Relaxed surfaces of Ga5HfZnP7 (C222)

Miller indices refer to the conventional cell with roughly a = 5.5 Å, b = 39.1 Å, c = 5.5 Å. A slab's termination, or an adsorbate's site, needn't be the most stable one. Unless it was free, the lattice is the bulk crystal's, which may come from another functional.

A (101) slab with C added as an adsorbate (CGa40Hf8P56Zn8), relaxed in RPBE with the first 56 atoms held:
113
Lattice="7.9015 0 0 0 39.7205 0 0 0 21.0443" pbc="T T F"
P 3.952 4.391 6.13
P 3.95 32.802 6.129
P 0.001 4.28 6.172
P 0.008 10.123 6.16
P 3.942 10.128 6.152
P 0.009 21.435 6.154
P 3.942 21.435 6.154
P 0 32.687 6.171
P 0 38.524 6.169
P 3.951 38.53 6.16
Hf 1.975 14.161 6.265
P 0.07 15.682 6.337
P 3.882 15.678 6.34
Hf 1.975 25.471 6.261
P 0.069 26.985 6.343
P 3.88 26.988 6.342
Ga 5.925 8.967 6.743
Zn 5.929 14.555 6.736
Ga 1.975 20.273 6.749
Ga 5.926 20.28 6.732
Zn 5.924 25.866 6.734
Ga 2.052 3.215 6.779
Ga 5.85 3.215 6.779
Ga 1.976 8.959 6.758
Ga 2.053 31.627 6.784
Ga 5.848 31.625 6.781
Ga 1.977 37.372 6.758
Ga 5.925 37.373 6.757
P 5.925 12.706 8.225
P 5.926 24.018 8.227
Ga 0 0 8.284
Ga 3.951 0 8.284
P 1.974 1.381 8.284
P 5.927 1.381 8.285
Hf 0 5.657 8.284
Zn 3.951 5.655 8.284
P 2.034 7.154 8.285
P 5.867 7.154 8.284
Ga 0 11.317 8.284
Ga 3.951 11.313 8.284
P 1.976 12.706 8.344
Ga 0 17.093 8.284
Ga 3.951 17.094 8.284
P 1.975 18.48 8.284
P 5.926 18.48 8.285
Ga 0 22.627 8.284
Ga 3.951 22.627 8.284
P 1.976 24.018 8.342
Ga 0 28.404 8.284
Ga 3.951 28.408 8.284
P 1.974 29.79 8.283
P 5.928 29.79 8.286
Hf 0 34.063 8.284
Zn 3.951 34.065 8.284
P 2.033 35.563 8.285
P 5.868 35.563 8.284
P 3.979 4.184 10.234
P 3.953 32.617 10.249
Ga 5.901 2.731 10.321
Ga 1.997 8.47 10.349
P 0.011 9.865 10.275
P 3.938 9.91 10.255
P 0.064 15.674 10.283
P 3.893 15.672 10.284
Ga 1.976 19.83 10.345
P 0.004 21.223 10.26
P 3.947 21.224 10.261
P 0.063 27.025 10.312
P 3.892 26.988 10.29
Ga 2.008 31.164 10.324
Ga 5.898 31.168 10.33
P 0.002 32.522 10.315
P 0 38.289 10.288
P 3.952 38.306 10.27
Ga 2.009 2.77 10.353
P 7.874 4.154 10.357
Ga 5.898 8.501 10.385
Zn 1.977 14.132 10.386
Hf 5.93 14.165 10.353
Ga 5.926 19.84 10.359
Zn 1.967 25.455 10.388
Hf 5.94 25.491 10.351
Ga 1.998 36.89 10.356
Ga 5.904 36.889 10.356
C 2.413 7.091 11.744
Ga 0.003 0.373 11.813
Ga 3.95 0.367 11.815
Ga 0.079 11.684 11.788
Ga 3.875 11.711 11.79
Ga 0.003 17.471 11.816
Ga 3.951 17.469 11.816
Ga 0.074 23.022 11.8
Ga 3.873 23.026 11.799
Ga 0.008 28.834 11.844
Ga 3.956 28.785 11.819
Zn 0 34.348 11.832
Zn 7.379 5.798 11.994
Hf 3.996 5.775 12.224
P 2.036 35.487 12.291
P 5.867 35.49 12.294
P 1.982 1.523 12.43
P 5.921 1.524 12.422
P 5.932 12.745 12.434
P 1.977 18.624 12.439
P 5.927 18.617 12.437
P 5.925 24.08 12.436
P 2.004 29.974 12.442
P 5.91 29.967 12.438
Hf 3.952 33.979 12.372
P 5.848 7.435 12.528
P 1.97 12.858 12.491
P 1.972 24.184 12.495
P 1.656 6.171 12.988
